Relaxed structures from a DFT study of Co on Hf's site in HfO2 (P21/c)

They can include metastable forms, forms that only their symmetry keeps from distorting, and reference structures, such as a clean host or a free molecule. Many lattices were held, and may come from another functional. Learned potentials proposed many of the starting structures, and made any amorphous part.

A supercell with the defect (1 Co, 47 Hf and 96 O atoms, charge +2, net moment 5 μB), relaxed in HSE06:
144
Lattice="-4.2489 10.3633 -5.2169 4.2489 10.3633 5.2169 11.0918 -5.1816 -5.2374" pbc="T T T"
Hf 7.765 5.425 -8.9
O 6.181 6.529 -7.999
O 6.64 3.833 -7.699
O 6.651 9.049 -7.714
O 3.383 6.057 -7.067
O 8.523 11.331 -7.07
O 8.479 0.855 -7.035
O 8.486 6.071 -7.037
Hf 5.088 4.97 -6.755
Hf 5.067 10.127 -6.748
Hf 7.317 2.366 -6.289
Hf 2.19 7.549 -6.311
Hf 7.307 7.57 -6.307
O 9.04 -1.769 -6.069
O 3.921 3.469 -6.042
O 9.033 3.455 -6.032
O -1.206 8.644 -6.024
O 3.903 8.636 -6.027
O 9.009 8.684 -6.015
O 5.753 6.433 -5.36
O 5.739 11.609 -5.358
O 10.822 11.64 -5.358
O 5.749 1.235 -5.329
O 10.869 1.233 -5.347
O 0.617 6.441 -5.334
O 10.846 6.442 -5.345
O 0.618 11.621 -5.335
O 6.224 3.92 -5.103
O 1.104 9.105 -5.11
O 6.205 9.1 -5.101
O 8.048 12.078 -4.468
O 8.059 1.713 -4.418
O 2.94 6.885 -4.441
O 8.065 6.903 -4.432
O -2.227 12.11 -4.423
O 2.939 12.076 -4.431
Hf 9.763 2.806 -4.154
Hf 9.734 -2.367 -4.147
Hf 4.656 2.812 -4.144
Hf -0.449 7.994 -4.139
Hf 4.64 7.983 -4.134
Hf 9.766 8.002 -4.15
Hf 9.748 13.1 -4.055
Hf -0.476 13.175 -4.149
Hf 4.644 13.167 -4.143
Hf 11.953 5.4 -3.76
Hf 6.863 0.217 -3.696
Hf 11.983 0.209 -3.716
Hf 1.759 5.395 -3.699
Hf 6.879 5.4 -3.704
Hf 1.757 10.582 -3.696
Hf 6.866 10.568 -3.696
Hf 11.989 10.57 -3.704
Hf 6.867 15.754 -3.71
O 8.596 14.653 -3.475
O 8.586 -0.897 -3.429
O 3.473 4.301 -3.415
O 8.617 4.324 -3.426
O -1.628 9.501 -3.4
O 3.468 9.48 -3.403
O 8.586 9.487 -3.41
O 3.482 14.671 -3.424
O 5.308 1.333 -2.733
O 10.418 1.334 -2.73
O 0.186 6.518 -2.726
O 5.319 6.516 -2.734
O 10.519 6.517 -2.706
O 0.185 11.707 -2.726
O 5.311 11.696 -2.746
O 10.42 11.68 -2.713
O 5.31 16.875 -2.73
O 5.779 -1.335 -2.516
O 5.791 3.849 -2.5
O 10.928 3.849 -2.511
O 0.671 3.861 -2.504
O 0.671 9.029 -2.498
O 5.78 9.036 -2.475
O 10.893 9.035 -2.508
O 0.658 14.223 -2.499
O 5.793 14.212 -2.521
O 2.531 0.895 -1.84
O 7.614 0.863 -1.828
O 12.879 5.99 -1.825
O 2.511 6.07 -1.825
O 7.635 6.067 -1.823
O 2.495 11.239 -1.811
O 7.633 11.255 -1.844
O 2.507 16.403 -1.809
Hf 4.222 -0.218 -1.534
Hf -0.885 4.962 -1.537
Hf 4.212 4.955 -1.536
Hf 9.328 4.96 -1.535
Hf -0.89 10.148 -1.529
Hf 9.319 10.14 -1.53
Hf 4.209 10.153 -1.523
Hf -0.895 15.336 -1.524
Hf 4.229 15.329 -1.54
Hf 1.317 2.339 -1.116
Hf 11.479 2.342 -1.118
Hf 6.437 2.371 -1.093
Hf 1.333 7.551 -1.092
Hf 6.438 7.55 -1.084
Hf 11.532 7.597 -1.066
Hf 1.325 12.747 -1.094
Hf 6.444 12.742 -1.107
Hf 1.349 17.907 -1.105
O 3.026 3.462 -0.806
O 8.17 3.456 -0.817
O 13.381 3.539 -0.817
O 3.028 8.669 -0.765
O 8.149 8.653 -0.791
O 3.041 13.823 -0.826
O -0.178 0.955 -0.265
O 4.865 6.439 -0.117
O 9.988 6.425 -0.124
O 4.885 11.622 -0.146
O 0.214 3.867 0.118
O 5.344 3.92 0.107
O 10.496 3.909 0.083
O 0.246 9.112 0.114
O 10.488 9.073 0.09
O 0.237 14.299 0.115
O 5.357 14.294 0.089
O 5.343 9.094 0.176
O 0.413 19.299 0.32
O 12.308 6.875 0.748
O 2.07 6.908 0.797
O 7.185 6.885 0.792
O 2.059 12.09 0.814
O 7.198 12.072 0.765
O 2.03 17.3 0.802
Hf 3.787 13.194 1.049
Hf 3.789 7.967 1.086
Hf 8.884 7.979 1.084
Hf 6.014 5.384 1.514
Hf 6.019 10.611 1.515
O 2.601 4.32 1.817
O 2.625 9.529 1.809
O 7.692 9.46 1.821
O 2.616 14.698 1.785
O 4.469 11.758 2.428
O 4.479 6.555 2.488
O 4.767 9.148 2.881
Co 3.316 10.348 3.383
